Relaxed structures from a DFT study of these cases:
- an O vacancy with 2 Al in place of Hf and Zr beside it near the interface of orthorhombic Hf0.5Zr0.5O2(100) on amorphous SiO2
- an O vacancy near the interface of orthorhombic Hf0.5Zr0.5O2(100) on amorphous SiO2

They can include metastable forms and reference structures, such as a clean host or a free molecule. Learned potentials proposed many of the starting structures, and made any amorphous part.

A periodic cell (Al2Hf24O173Si37Zr24, charge +1, net moment 1 μB), relaxed in r2SCAN:
260
Lattice="11.3069 0 0 0.0483 11.343 0 0 0 25.8547" pbc="T T T"
O 2.835 5.968 0.05
O 9.692 7.969 0.002
O 11.19 10.24 0.043
O 6.749 1.05 0.141
O 4.728 7.752 0.24
O 9.316 1.849 0.259
O 0.349 6.741 0.284
O 7.174 8.791 0.282
O 2.456 10.835 0.34
O 4.879 4.147 0.417
Zr 9.108 4.098 0.949
Zr 2.443 1.827 0.976
Hf 1.069 4.933 0.967
Zr 11.329 8.565 1.188
Zr 4.625 5.899 1.254
Zr 6.879 10.71 1.284
Hf 10.486 0.589 1.437
Hf 5.921 2.785 1.351
Hf 8.234 7.389 1.402
Hf 3.654 9.51 1.373
O 8.829 10.704 1.717
O 4.281 1.564 1.792
O 10.917 3.667 1.844
O 6.563 6.215 1.841
O 1.961 8.41 1.754
O 7.707 3.313 2.425
O 2.036 3.4 2.448
O 0.971 1.065 2.484
O 5.392 10.105 2.489
O 3.213 5.579 2.609
O 8.883 5.609 2.591
O 9.939 7.909 2.557
O 6.531 1.035 2.727
O 11.071 10.213 2.686
O 4.19 7.935 2.762
O 0.711 6.134 2.917
O 5.314 3.988 3.026
O 7.522 8.642 2.994
O 3.055 10.706 3.025
O 9.815 1.593 3.111
Zr 0.287 2.84 3.642
Zr 2.432 7.3 3.645
Zr 4.701 0.554 3.692
Zr 7.069 5.104 3.663
Zr 9.3 9.675 3.735
Hf 7.994 1.811 4.028
Hf 3.456 4.076 4.015
Hf 10.312 6.293 4.03
Hf 5.708 8.569 4.039
Hf 1.265 10.883 4.014
O 3.506 1.983 4.455
O 10.357 4.227 4.52
O 5.863 6.512 4.501
O 1.28 8.783 4.468
O 8.104 11.089 4.5
O 0.53 1.279 5.072
O 7.333 3.551 5.072
O 2.786 5.804 5.102
O 9.602 8.083 5.069
O 5.082 10.335 5.054
O 1.698 3.554 5.223
O 8.504 5.817 5.248
O 6.185 1.295 5.289
O 3.996 8.061 5.337
O 10.767 10.373 5.275
O 4.705 4.237 5.721
O 0.218 6.509 5.716
O 7.003 8.803 5.707
O 2.494 11.066 5.717
O 9.191 1.992 5.78
Zr 2.342 1.803 6.309
Zr 9.151 4.069 6.335
Zr 4.599 6.317 6.331
Zr 0.094 8.624 6.302
Zr 6.882 10.894 6.306
Hf 10.404 0.616 6.648
Hf 8.151 7.412 6.63
Hf 3.666 9.672 6.65
Hf 5.918 2.876 6.67
Hf 1.38 5.114 6.679
O 1.942 8.516 7.13
O 8.731 10.791 7.121
O 4.186 1.723 7.171
O 10.987 3.943 7.206
O 6.457 6.219 7.157
O 5.433 10.215 7.645
O 0.863 1.123 7.681
O 7.691 3.412 7.746
O 3.153 5.644 7.695
O 9.926 7.942 7.66
O 6.58 1.159 7.914
O 2.062 3.344 7.873
O 8.811 5.678 7.881
O 4.272 7.973 7.942
O 11.082 10.221 7.863
O 5.308 3.926 8.42
O 0.767 6.25 8.384
O 7.535 8.525 8.36
O 3.055 10.811 8.379
O 9.83 1.661 8.475
Zr 4.804 0.624 8.947
Zr 2.49 7.458 8.914
Zr 9.232 9.782 8.913
Zr 0.275 2.814 9.013
Zr 6.992 5.189 8.961
Hf 10.21 6.444 9.222
Hf 1.235 10.887 9.232
Hf 3.476 3.983 9.327
Hf 5.74 8.66 9.316
Hf 7.994 1.829 9.377
O 5.709 6.564 9.745
O 1.177 8.817 9.676
O 8.046 11.155 9.803
O 10.386 4.345 9.882
O 3.578 1.91 10.018
O 2.821 5.821 10.223
O 5.156 10.423 10.196
O 0.98 1.286 10.339
O 9.592 8.197 10.255
O 7.414 3.627 10.44
O 1.639 3.674 10.379
O 10.617 10.601 10.442
O 8.46 5.949 10.46
O 6.191 1.452 10.598
O 3.858 8.141 10.663
O 4.685 4.275 11.048
O 0.037 6.637 11.038
O 6.925 8.846 11.025
O 2.404 10.721 11.141
O 9.309 1.986 11.188
Al 2.534 1.159 11.301
Zr 0.068 8.813 11.444
Zr 9.123 4.198 11.533
Hf 1.261 5.201 11.54
Zr 4.479 6.345 11.502
Al 9.79 0.318 11.737
Zr 6.652 10.931 11.676
Hf 8.241 7.575 11.905
Hf 5.98 3.027 12.092
O 6.408 6.298 12.219
Hf 3.314 9.379 12.396
O 8.387 11.001 12.437
O 10.995 4.071 12.493
O 1.625 8.364 12.454
O 2.623 6.023 12.808
O 3.38 1.18 12.854
O 9.831 8.513 12.863
O 8.871 5.812 13.014
O 10.845 10.839 13.015
O 6.012 1.262 13.105
O 5.018 10.436 13.06
O 7.585 3.762 13.225
O 1.985 3.521 13.288
O 4.603 7.587 13.315
O 4.69 3.526 13.558
O 7.277 8.214 13.617
Si 4.638 0.58 13.702
Si 6.126 7.126 13.656
Si 0.477 3.841 13.887
Si 10.217 9.678 13.988
Si 7.914 5.108 14.161
Si 3.311 3.63 14.327
O 2.734 9.871 14.275
Si 2.195 6.105 14.428
O 0.699 5.361 14.457
O 11.152 2.608 14.644
O 6.574 5.915 14.678
O 0.177 9.054 14.771
O 3.228 5.068 15.092
O 9.072 9.811 15.13
O 2.187 7.471 15.219
Si 1.736 9.039 15.208
O 4.621 0.73 15.333
O 2.887 2.544 15.455
O 8.841 4.954 15.478
O 0.318 0.338 16.006
Si 11.081 1.844 16.074
Si 4.074 1.899 16.344
O 9.445 7.441 16.345
O 9.516 1.779 16.453
O 5.122 3.14 16.531
Si 9.111 9.031 16.567
Si 9.424 5.864 16.712
O 1.661 9.575 16.757
O 0.581 2.771 17.128
O 10.845 5.184 17.107
Si 0.432 10.542 17.182
O 7.527 3.127 17.409
O 7.683 9.176 17.369
O 10.326 9.743 17.396
Si 8.783 2.236 17.816
Si 6.044 3.597 17.778
O 3.617 1.477 17.853
Si 11.159 3.891 18.046
O 8.597 5.656 18.065
O 6.063 5.179 18.158
O 0.654 0.019 18.556
O 8.3 0.921 18.6
O 9.838 3.152 18.654
Si 7.017 8.959 18.853
Si 7.309 5.861 18.984
O 5.543 2.754 19.064
O 0.829 4.323 19.232
O 5.405 9.096 19.154
Si 4.209 1.882 19.332
O 7.266 7.431 19.285
O 1.351 6.916 19.67
O 7.725 10.02 19.845
Si 8.449 0.084 19.967
O 4.627 0.542 20.11
Si 0.266 10.931 20.053
O 0.559 9.361 20.155
Si 1.185 5.436 20.313
O 10.023 11.156 20.319
O 3.288 2.701 20.406
O 7.467 5.105 20.401
O 3.084 8.778 20.488
Si 1.572 8.22 20.61
Si 4.695 8.847 20.606
O 2.586 5.107 21.025
O 1 0.457 21.15
O 7.882 0.992 21.155
O 5.071 4.43 21.225
O 5.21 7.49 21.334
Si 3.573 3.925 21.462
O 0.057 5.515 21.491
Si 4.678 0.199 21.697
Si 6.59 4.672 21.683
O 5.121 9.985 21.685
O 1.122 7.818 22.134
O 7.22 3.322 22.28
O 3.264 0.395 22.4
Si 7.21 1.721 22.392
O 5.708 1.138 22.516
Si 1.695 0.644 22.575
Si 0.389 6.484 22.747
O 6.538 5.835 22.823
Si 5.457 7.039 22.863
O 3.423 3.633 23.061
O 1.409 2.118 23.188
O 4.056 6.571 23.536
O 8.072 1.409 23.74
O 1.544 5.841 23.692
O 10.392 6.702 23.666
O 1.225 10.899 23.678
O 6.024 8.249 23.798
Si 2.535 2.823 24.154
Si 2.727 6.645 24.442
O 2.309 8.216 24.818
O 3.335 1.708 24.997
Si 7.939 1.889 25.254
Si 10.187 6.414 25.265
Si 5.765 8.71 25.308
Si 1.139 11.069 25.266
O 1.893 3.551 25.521
O 10.679 4.76 25.532
O 7.442 3.389 25.638
O 5.169 10.161 25.74
O 0.619 1.196 25.809
O 8.641 5.879 25.824

A periodic cell (Al2Hf24O173Si37Zr24, charge +1, net moment 1 μB), relaxed in r2SCAN:
260
Lattice="11.3069 0 0 0.0483 11.343 0 0 0 25.8547" pbc="T T T"
O 9.693 7.959 0.015
O 11.204 10.248 0.042
O 6.744 1.032 0.166
O 2.879 5.981 0.16
O 4.958 7.627 0.229
O 9.314 1.835 0.279
O 0.348 6.745 0.326
O 7.273 8.809 0.261
O 4.876 4.067 0.43
O 2.46 10.894 0.385
Zr 2.447 1.815 0.949
Hf 1.103 4.936 0.942
Zr 9.126 4.083 0.951
Hf 3.566 9.266 1.057
Zr 11.306 8.578 1.19
Zr 4.656 5.813 1.281
Zr 6.85 10.663 1.282
Hf 10.482 0.579 1.447
Hf 5.935 2.737 1.376
Hf 8.242 7.367 1.406
O 4.272 1.55 1.793
O 10.93 3.649 1.845
O 8.819 10.701 1.753
O 6.607 6.155 1.867
O 1.873 8.41 1.889
O 7.718 3.282 2.45
O 2.053 3.382 2.441
O 5.341 10.061 2.428
O 0.955 1.06 2.499
O 8.913 5.574 2.595
O 9.929 7.893 2.567
O 3.244 5.557 2.674
O 4.181 7.892 2.662
O 11.059 10.204 2.705
O 6.515 0.991 2.757
O 5.319 3.969 3.036
O 0.723 6.087 2.955
O 7.502 8.637 2.982
O 9.811 1.575 3.138
O 3.025 10.688 3.069
Zr 4.624 0.475 3.631
Zr 0.289 2.818 3.624
Zr 2.44 7.302 3.619
Zr 7.079 5.078 3.655
Zr 9.288 9.664 3.729
Hf 7.979 1.77 4.039
Hf 3.453 4.046 4.021
Hf 10.322 6.269 4.019
Hf 5.663 8.562 3.969
Hf 1.272 10.851 4.01
O 3.502 1.946 4.486
O 10.344 4.197 4.539
O 5.84 6.494 4.482
O 1.253 8.758 4.513
O 8.104 11.058 4.542
O 0.528 1.259 5.117
O 7.332 3.516 5.091
O 2.777 5.781 5.131
O 9.59 8.061 5.066
O 5.078 10.305 5.056
O 1.685 3.535 5.212
O 8.482 5.799 5.233
O 6.196 1.256 5.338
O 3.96 8.047 5.27
O 10.732 10.356 5.311
O 4.707 4.205 5.737
O 0.185 6.48 5.744
O 6.974 8.775 5.697
O 9.19 1.956 5.817
O 2.469 11.041 5.767
Zr 2.335 1.778 6.29
Zr 9.13 4.048 6.299
Zr 4.604 6.308 6.281
Zr 0.085 8.602 6.29
Zr 6.879 10.855 6.307
Hf 1.399 5.107 6.645
Hf 8.143 7.402 6.599
Hf 3.666 9.639 6.622
Hf 10.412 0.586 6.674
Hf 5.91 2.83 6.668
O 6.457 6.187 7.139
O 1.945 8.476 7.126
O 4.166 1.689 7.207
O 10.975 3.916 7.215
O 8.717 10.792 7.193
O 9.906 7.932 7.649
O 3.169 5.619 7.694
O 5.416 10.197 7.682
O 0.889 1.097 7.791
O 2.049 3.345 7.831
O 7.69 3.373 7.76
O 8.814 5.652 7.852
O 4.302 7.935 7.879
O 11.082 10.194 7.904
O 6.556 1.116 7.971
O 5.309 3.891 8.431
O 0.775 6.223 8.388
O 7.532 8.526 8.36
O 3.059 10.705 8.413
O 9.84 1.628 8.535
Zr 0.241 2.868 8.936
Zr 6.98 5.18 8.923
Zr 2.509 7.441 8.872
Zr 9.236 9.749 8.946
Zr 4.759 0.592 8.962
Hf 10.209 6.417 9.172
Hf 3.464 3.982 9.267
Hf 5.721 8.662 9.296
Hf 1.248 10.823 9.265
Hf 7.956 1.848 9.376
O 5.718 6.557 9.727
O 1.188 8.782 9.681
O 10.374 4.346 9.861
O 3.451 1.858 9.966
O 8.11 11.166 9.963
O 2.793 5.797 10.196
O 9.622 8.138 10.206
O 1.632 3.61 10.337
O 5.167 10.423 10.296
O 8.44 5.936 10.417
O 7.366 3.635 10.451
O 10.705 10.507 10.51
O 6.165 1.452 10.615
O 3.906 8.134 10.562
O 0.724 1.288 10.668
O 4.629 4.248 11.03
O 6.962 8.893 10.993
O 9.262 2.054 11.135
O 11.312 6.572 11.081
O 2.415 10.789 11.11
Al 2.489 1.219 11.346
Al 10.42 0.728 11.391
Zr 9.087 4.229 11.513
Hf 1.263 5.126 11.513
Zr 4.452 6.33 11.465
Zr 0.118 8.646 11.505
Zr 6.739 10.972 11.654
Hf 8.212 7.558 11.83
Hf 5.95 3.079 12.117
O 6.378 6.266 12.195
O 1.818 8.296 12.284
Hf 3.436 9.437 12.274
O 10.966 3.975 12.427
O 2.637 5.97 12.748
O 9.7 8.669 12.685
O 3.453 1.243 12.819
O 8.352 10.72 12.912
O 8.875 5.842 12.993
O 10.316 0.104 13.051
O 6.076 1.313 13.116
O 5.097 10.484 13.053
O 7.577 3.804 13.225
O 1.938 3.528 13.293
O 4.596 7.611 13.253
O 4.654 3.626 13.583
Si 6.11 7.128 13.617
O 7.265 8.208 13.562
Si 4.689 0.625 13.694
Si 9.768 10.005 13.718
Si 0.412 3.866 13.853
O 0.105 9.49 14.077
O 2.716 9.975 14.07
Si 7.922 5.149 14.158
Si 3.263 3.718 14.346
O 0.6 5.432 14.281
Si 2.092 6.179 14.317
O 11.07 2.736 14.717
O 6.569 5.945 14.664
Si 1.526 9.211 14.836
O 1.902 7.613 14.927
O 3.082 5.168 15.093
O 9.04 9.81 15.155
O 4.627 0.808 15.316
O 2.86 2.609 15.457
O 8.857 5.015 15.466
O 0.23 0.44 15.958
Si 10.999 1.932 16.119
Si 4.059 1.966 16.336
O 9.525 7.481 16.339
O 1.422 9.588 16.42
O 9.44 1.836 16.5
O 5.064 3.243 16.527
Si 9.098 9.046 16.574
Si 9.431 5.909 16.718
O 10.831 5.207 17.144
Si 0.368 10.604 17.083
O 0.516 2.794 17.211
O 7.476 3.243 17.373
O 7.669 9.116 17.385
O 10.266 9.837 17.395
O 3.621 1.5 17.832
Si 8.688 2.322 17.843
Si 5.993 3.688 17.777
O 8.551 5.737 18.037
Si 11.102 3.929 18.122
O 6.02 5.262 18.19
O 0.821 11.34 18.456
O 8.13 1.037 18.625
O 9.748 3.219 18.694
Si 7.016 8.96 18.886
O 5.519 2.8 19.038
Si 7.296 5.9 19.012
O 5.402 9.081 19.171
Si 4.209 1.897 19.318
O 0.742 4.341 19.334
O 7.286 7.455 19.388
O 1.305 6.92 19.696
O 7.738 10.06 19.822
Si 8.441 0.136 19.928
Si 0.296 10.953 19.945
O 0.515 9.372 20.032
O 4.658 0.562 20.086
O 10.056 11.277 20.09
O 3.268 2.698 20.387
O 7.477 5.077 20.388
Si 1.203 5.456 20.381
O 3.047 8.8 20.452
Si 1.522 8.265 20.578
Si 4.658 8.832 20.613
O 2.666 5.142 20.958
O 1.001 0.412 21.116
O 7.97 0.954 21.215
O 5.101 4.353 21.227
Si 3.581 3.922 21.442
O 5.142 7.473 21.355
Si 4.684 0.205 21.674
Si 6.609 4.642 21.682
O 0.196 5.527 21.654
O 5.093 9.983 21.674
O 1.027 7.965 22.099
O 7.269 3.304 22.279
O 3.265 0.432 22.359
Si 7.239 1.704 22.406
Si 1.691 0.639 22.545
O 5.731 1.13 22.488
O 6.526 5.813 22.802
Si 0.447 6.625 22.825
Si 5.462 7.034 22.881
O 3.375 3.661 23.035
O 1.388 2.114 23.15
O 4.108 6.652 23.669
O 10.398 6.741 23.691
O 6.162 8.235 23.741
O 1.243 10.911 23.674
O 8.068 1.388 23.77
O 1.618 6.214 23.849
Si 2.508 2.827 24.123
Si 2.835 6.922 24.663
O 3.312 1.709 24.961
O 2.671 8.451 25.172
Si 7.933 1.87 25.279
Si 10.199 6.412 25.278
Si 5.891 8.661 25.255
Si 1.156 11.08 25.263
O 1.877 3.56 25.485
O 10.695 4.761 25.532
O 7.446 3.372 25.661
O 5.22 10.083 25.657
O 0.61 1.201 25.809
O 8.652 5.866 25.831

A periodic cell (Al2Hf24O173Si37Zr24, charge +2), relaxed in r2SCAN:
260
Lattice="11.3069 0 0 0.0483 11.343 0 0 0 25.8547" pbc="T T T"
O 9.713 7.946 0.008
O 6.741 1.046 0.143
O 2.874 5.975 0.096
O 11.209 10.243 0.051
O 9.313 1.845 0.262
O 0.369 6.753 0.314
O 4.941 7.648 0.254
O 7.275 8.815 0.267
O 2.479 10.918 0.343
O 4.888 4.119 0.394
Zr 2.412 1.817 0.993
Zr 9.12 4.076 0.962
Hf 1.111 4.963 1.022
Zr 11.323 8.58 1.205
Hf 3.607 9.349 1.163
Hf 5.922 2.756 1.344
Zr 4.66 5.839 1.297
Zr 6.858 10.687 1.269
Hf 10.469 0.583 1.438
Hf 8.241 7.367 1.411
O 8.817 10.706 1.734
O 4.26 1.571 1.775
O 10.932 3.657 1.842
O 6.608 6.168 1.858
O 1.899 8.42 1.87
O 7.694 3.292 2.429
O 5.348 10.056 2.417
O 0.95 1.054 2.477
O 2.033 3.37 2.455
O 3.163 5.551 2.604
O 8.905 5.579 2.599
O 9.93 7.896 2.561
O 6.497 1.009 2.727
O 4.181 7.88 2.7
O 11.054 10.204 2.694
O 0.699 6.104 2.937
O 5.293 4.024 2.99
O 7.508 8.625 2.985
O 3.03 10.678 2.987
O 9.8 1.591 3.112
Zr 4.638 0.493 3.637
Zr 0.268 2.82 3.647
Zr 7.077 5.087 3.667
Zr 2.44 7.295 3.652
Zr 9.287 9.664 3.734
Hf 7.968 1.786 4.026
Hf 3.445 4.055 4.012
Hf 10.309 6.277 4.04
Hf 5.681 8.553 3.992
Hf 1.274 10.853 3.996
O 3.503 1.962 4.446
O 10.35 4.212 4.534
O 5.845 6.495 4.486
O 1.267 8.765 4.498
O 8.093 11.071 4.502
O 5.076 10.306 5.027
O 0.528 1.252 5.066
O 7.322 3.527 5.071
O 2.778 5.778 5.107
O 9.589 8.066 5.072
O 1.688 3.533 5.223
O 6.181 1.27 5.298
O 8.49 5.8 5.251
O 3.968 8.042 5.302
O 10.745 10.357 5.279
O 4.705 4.219 5.714
O 0.206 6.494 5.732
O 6.982 8.778 5.693
O 2.501 11.051 5.705
O 9.185 1.976 5.777
Zr 2.337 1.783 6.295
Zr 9.145 4.049 6.334
Zr 4.592 6.299 6.31
Zr 0.078 8.613 6.3
Zr 6.867 10.871 6.288
Hf 10.399 0.601 6.637
Hf 8.137 7.397 6.62
Hf 3.658 9.652 6.633
Hf 5.912 2.851 6.659
Hf 1.375 5.095 6.672
O 1.932 8.511 7.138
O 8.715 10.783 7.124
O 4.177 1.712 7.173
O 10.976 3.931 7.216
O 6.446 6.205 7.154
O 5.418 10.2 7.64
O 0.856 1.109 7.675
O 7.682 3.394 7.746
O 3.147 5.63 7.688
O 9.906 7.933 7.665
O 6.569 1.141 7.923
O 2.054 3.331 7.869
O 8.803 5.662 7.885
O 4.266 7.956 7.927
O 11.073 10.207 7.865
O 5.306 3.915 8.417
O 0.762 6.242 8.386
O 7.519 8.523 8.362
O 3.051 10.796 8.367
O 9.822 1.651 8.481
Zr 4.79 0.611 8.936
Zr 2.478 7.442 8.899
Zr 9.221 9.777 8.898
Zr 0.269 2.804 9.007
Zr 6.979 5.174 8.951
Hf 10.205 6.436 9.216
Hf 1.234 10.881 9.218
Hf 3.471 3.971 9.31
Hf 5.725 8.649 9.301
Hf 7.981 1.823 9.367
O 5.702 6.562 9.746
O 1.178 8.815 9.693
O 8.041 11.146 9.821
O 10.411 4.353 9.905
O 3.573 1.901 10
O 2.819 5.803 10.211
O 5.144 10.408 10.21
O 0.961 1.27 10.337
O 9.577 8.193 10.255
O 1.645 3.644 10.382
O 7.414 3.616 10.44
O 10.609 10.593 10.435
O 8.458 5.936 10.457
O 6.185 1.44 10.605
O 3.836 8.129 10.655
O 4.684 4.266 11.044
O 0.048 6.659 11.035
O 6.911 8.843 11.033
O 2.422 10.732 11.119
O 9.313 1.989 11.191
Al 2.524 1.175 11.286
Zr 0.038 8.823 11.435
Zr 9.12 4.191 11.54
Hf 1.245 5.186 11.518
Zr 4.469 6.323 11.494
Al 9.792 0.323 11.718
Zr 6.636 10.934 11.675
Hf 8.236 7.552 11.879
Hf 5.98 3.026 12.096
O 6.399 6.291 12.217
Hf 3.341 9.386 12.335
O 8.387 11.017 12.435
O 10.988 4.105 12.511
O 1.619 8.409 12.481
O 3.367 1.205 12.84
O 2.581 6.061 12.788
O 9.81 8.489 12.86
O 8.862 5.821 13.013
O 10.819 10.799 13
O 6.003 1.258 13.109
O 4.988 10.448 13.064
O 7.583 3.769 13.231
O 1.98 3.558 13.29
O 4.593 7.59 13.298
O 4.691 3.532 13.556
Si 6.112 7.126 13.646
O 7.247 8.242 13.589
Si 4.613 0.602 13.701
Si 0.475 3.877 13.906
Si 10.187 9.649 13.991
Si 7.921 5.114 14.171
O 2.67 9.885 14.218
Si 3.312 3.657 14.325
Si 2.189 6.132 14.423
O 0.7 5.387 14.494
O 11.142 2.645 14.65
O 6.588 5.944 14.682
O 0.153 9.039 14.773
O 3.253 5.11 15.06
O 9.041 9.789 15.124
O 2.196 7.498 15.22
Si 1.71 9.049 15.207
O 4.574 0.737 15.329
O 2.878 2.583 15.458
O 8.853 4.965 15.48
O 0.309 0.371 15.96
Si 11.077 1.879 16.079
Si 4.049 1.913 16.353
O 9.451 7.447 16.366
O 9.514 1.798 16.461
O 5.12 3.131 16.541
Si 9.104 9.034 16.581
Si 9.426 5.867 16.731
O 1.656 9.632 16.735
O 0.579 2.797 17.139
O 10.844 5.196 17.142
Si 0.418 10.6 17.159
O 7.519 3.106 17.439
O 7.683 9.175 17.386
O 10.325 9.779 17.37
Si 8.787 2.228 17.837
Si 6.035 3.574 17.801
O 3.583 1.48 17.854
Si 11.156 3.9 18.082
O 8.574 5.644 18.061
O 6.048 5.155 18.187
O 0.603 0.137 18.505
O 8.337 0.894 18.607
O 9.835 3.15 18.676
Si 7.024 8.951 18.875
Si 7.298 5.847 18.998
O 5.524 2.717 19.072
O 5.417 9.102 19.178
Si 4.175 1.869 19.34
O 0.803 4.324 19.29
O 7.261 7.418 19.29
O 1.32 6.92 19.652
O 0.635 9.409 19.93
O 7.758 9.998 19.863
Si 8.481 0.063 19.98
Si 0.289 10.968 19.999
O 4.568 0.524 20.122
Si 1.221 5.455 20.335
O 10.056 11.143 20.349
O 3.26 2.705 20.407
O 7.478 5.096 20.415
Si 1.551 8.259 20.535
O 3.091 8.746 20.492
Si 4.698 8.833 20.624
O 2.68 5.169 20.943
O 1.059 0.425 21.126
O 7.907 0.976 21.159
O 5.106 4.354 21.247
O 5.231 7.479 21.348
Si 3.579 3.943 21.437
O 0.196 5.526 21.599
Si 4.676 0.194 21.709
Si 6.615 4.644 21.7
O 5.105 9.978 21.706
O 0.971 7.987 22.037
O 7.275 3.308 22.296
Si 7.232 1.707 22.391
O 3.284 0.42 22.459
O 5.722 1.143 22.496
Si 1.704 0.629 22.572
O 6.534 5.801 22.839
Si 0.427 6.633 22.764
Si 5.502 7.046 22.88
O 3.338 3.707 23.036
O 1.395 2.097 23.197
O 4.113 6.696 23.632
O 8.076 1.378 23.748
O 10.396 6.724 23.664
O 1.221 10.891 23.674
O 1.616 6.244 23.78
O 6.179 8.237 23.766
Si 2.5 2.864 24.129
Si 2.83 6.923 24.603
O 3.366 1.799 24.993
O 2.647 8.426 25.201
Si 7.935 1.879 25.252
Si 10.214 6.405 25.25
Si 5.883 8.666 25.273
Si 1.145 11.078 25.258
O 1.857 3.575 25.505
O 10.718 4.771 25.547
O 7.448 3.381 25.643
O 5.211 10.091 25.668
O 0.61 1.205 25.796
O 8.674 5.86 25.827
